Relaxed structures: FrRb2Ag3Sb2

One point defect at a time was put into FrRb2Ag3Sb2: Fr vacancy; Ar interstitial. The perfect cell has 32 atoms. Its lattice was held, and the atoms relaxed.

FrRb2Ag3Sb2 (R-3m), relaxed in r2SCAN+D4:
{"group": "R-3m", "cell": {"a": 6.441, "c": 23.12}, "sites": [["Ag", "9d", 0, 0.5, 0.5], ["Fr", "3a", 0, 0, 0], ["Rb", "6c", 0, 0, 0.4134], ["Sb", "6c", 0, 0, 0.2516]]}

A neutral Fr vacancy in FrRb2Ag3Sb2 (R-3m), 32-atom cell, spin-polarized, relaxed in r2SCAN:
{"group": "R-3m", "cell": {"a": 12.985, "c": 23.241}, "sites": [["Ag", "18g", 0, 0.2472, 0.5], ["Ag", "18h", 0.0857, 0.1713, 0.1688], ["Fr", "9e", 0, 0.5, 0], ["Rb", "6c", 0, 0, 0.4132], ["Rb", "18h", 0.019, 0.5095, 0.5898], ["Sb", "6c", 0, 0, 0.2503], ["Sb", "18h", 0.0028, 0.5014, 0.2502]]}

A neutral Fr vacancy in FrRb2Ag3Sb2 (R-3m), 32-atom cell, spin-polarized, relaxed in PBEsol:
{"group": "R-3m", "cell": {"a": 12.745, "c": 22.902}, "sites": [["Ag", "18g", 0, 0.2474, 0.5], ["Ag", "18h", 0.0851, 0.1702, 0.1689], ["Fr", "9e", 0, 0.5, 0], ["Rb", "6c", 0, 0, 0.4138], ["Rb", "18h", 0.0179, 0.5089, 0.5895], ["Sb", "6c", 0, 0, 0.2523], ["Sb", "18h", 0.0018, 0.5009, 0.2513]]}

A neutral Fr vacancy in FrRb2Ag3Sb2 (R-3m), 32-atom cell, spin-polarized, relaxed in r2SCAN+D4 (doubtful):
{"group": "R-3m", "cell": {"a": 12.883, "c": 23.12}, "sites": [["Ag", "18g", 0, 0.2478, 0.5], ["Ag", "18h", 0.0856, 0.1713, 0.1688], ["Fr", "9e", 0, 0.5, 0], ["Rb", "6c", 0, 0, 0.4133], ["Rb", "18h", 0.0178, 0.5089, 0.5897], ["Sb", "6c", 0, 0, 0.2511], ["Sb", "18h", 0.0026, 0.5013, 0.2511]]}

A neutral Ar interstitial in FrRb2Ag3Sb2 (R-3m), 32-atom cell, relaxed in r2SCAN:
33
Lattice="-6.4923 3.7483 -7.7471 6.4923 3.7483 -7.7471 0 -7.4966 -7.7471" pbc="T T T"
Ag -1.304 0.715 -19.572
Sb 0.258 -0.206 -17.551
Rb -3.032 -1.745 -17.507
Rb 3.434 -2.123 -17.412
Rb -0.074 3.505 -17.4
Fr 3.197 1.814 -15.474
Sb 3.498 -2.083 -13.704
Rb 0.203 -0.216 -13.707
Sb -3.084 -1.643 -13.535
Sb -0.176 3.345 -13.51
Ag 1.784 -2.801 -11.716
Ag 3.219 -0.232 -11.741
Ag -0.015 -5.394 -11.631
Ag -4.664 -2.71 -11.61
Ag -1.574 -2.726 -11.621
Ag 1.444 2.501 -11.621
Ag 4.603 2.622 -11.607
Ag -0.031 5.297 -11.635
Ag -3.317 0.144 -11.525
Ag -1.81 2.671 -11.5
Sb 0.119 -3.492 -9.706
Sb 2.985 1.52 -9.731
Rb -0.289 0.068 -9.534
Sb -3.553 1.988 -9.537
Fr -0.028 3.676 -7.767
Fr 0.576 -6.498 -7.747
Fr 3.225 -1.91 -7.747
Ar 5.551 2.118 -7.747
Rb 3.073 1.688 -5.841
Rb -3.556 1.912 -5.83
Rb 0.005 -3.498 -5.734
Sb -0.308 0.12 -5.691
Ag 1.271 -0.771 -3.669

A neutral Ar interstitial in FrRb2Ag3Sb2 (R-3m), 32-atom cell, relaxed in PBEsol:
33
Lattice="-6.3725 3.6792 -7.634 6.3725 3.6792 -7.634 0 -7.3583 -7.634" pbc="T T T"
Ag -1.281 0.702 -19.284
Rb -2.979 -1.714 -17.253
Sb 0.253 -0.203 -17.268
Rb 3.368 -2.079 -17.163
Rb -0.068 3.433 -17.161
Fr 3.14 1.781 -15.248
Sb 3.434 -2.043 -13.529
Rb 0.2 -0.212 -13.501
Sb -3.025 -1.611 -13.367
Sb -0.173 3.282 -13.344
Ag 3.163 -0.221 -11.572
Ag -0.008 -5.292 -11.461
Ag 1.746 -2.754 -11.548
Ag -1.547 -2.68 -11.451
Ag 1.424 2.466 -11.451
Ag -0.037 5.196 -11.461
Ag -4.579 -2.653 -11.441
Ag -3.258 0.136 -11.355
Ag 4.518 2.566 -11.441
Ag -1.773 2.629 -11.33
Sb 2.929 1.491 -9.558
Sb 0.117 -3.425 -9.535
Rb -0.283 0.067 -9.401
Sb -3.486 1.952 -9.374
Fr -0.027 3.61 -7.654
Fr 0.565 -6.38 -7.634
Fr 3.167 -1.873 -7.634
Ar 5.444 2.071 -7.634
Rb 3.007 1.658 -5.741
Rb -3.485 1.877 -5.739
Rb 0.005 -3.437 -5.649
Sb -0.302 0.118 -5.634
Ag 1.249 -0.759 -3.618

A neutral Ar interstitial in FrRb2Ag3Sb2 (R-3m), 32-atom cell, relaxed in r2SCAN+D4:
33
Lattice="-6.4414 3.7189 -7.7065 6.4414 3.7189 -7.7065 0 -7.4379 -7.7065" pbc="T T T"
Ag -1.288 0.707 -19.472
Rb -3.011 -1.73 -17.415
Sb 0.258 -0.203 -17.439
Rb 3.41 -2.109 -17.32
Rb -0.076 3.476 -17.307
Fr 3.175 1.799 -15.391
Sb 3.472 -2.071 -13.648
Rb 0.207 -0.217 -13.639
Sb -3.053 -1.63 -13.484
Sb -0.172 3.314 -13.455
Ag 1.764 -2.781 -11.657
Ag 3.198 -0.232 -11.678
Ag -0.018 -5.35 -11.568
Ag -4.625 -2.69 -11.552
Ag -1.56 -2.701 -11.56
Ag 1.434 2.484 -11.56
Ag -0.03 5.258 -11.575
Ag -3.291 0.137 -11.462
Ag 4.569 2.603 -11.544
Ag -1.8 2.653 -11.442
Sb 2.956 1.508 -9.664
Sb 0.115 -3.459 -9.636
Rb -0.292 0.071 -9.481
Sb -3.53 1.971 -9.472
Fr 0.572 -6.447 -7.707
Fr 3.202 -1.892 -7.707
Ar 5.506 2.098 -7.707
Fr -0.029 3.649 -7.728
Rb 3.048 1.672 -5.813
Rb -3.532 1.899 -5.8
Rb 0.007 -3.473 -5.705
Sb -0.305 0.122 -5.68
Ag 1.256 -0.762 -3.648
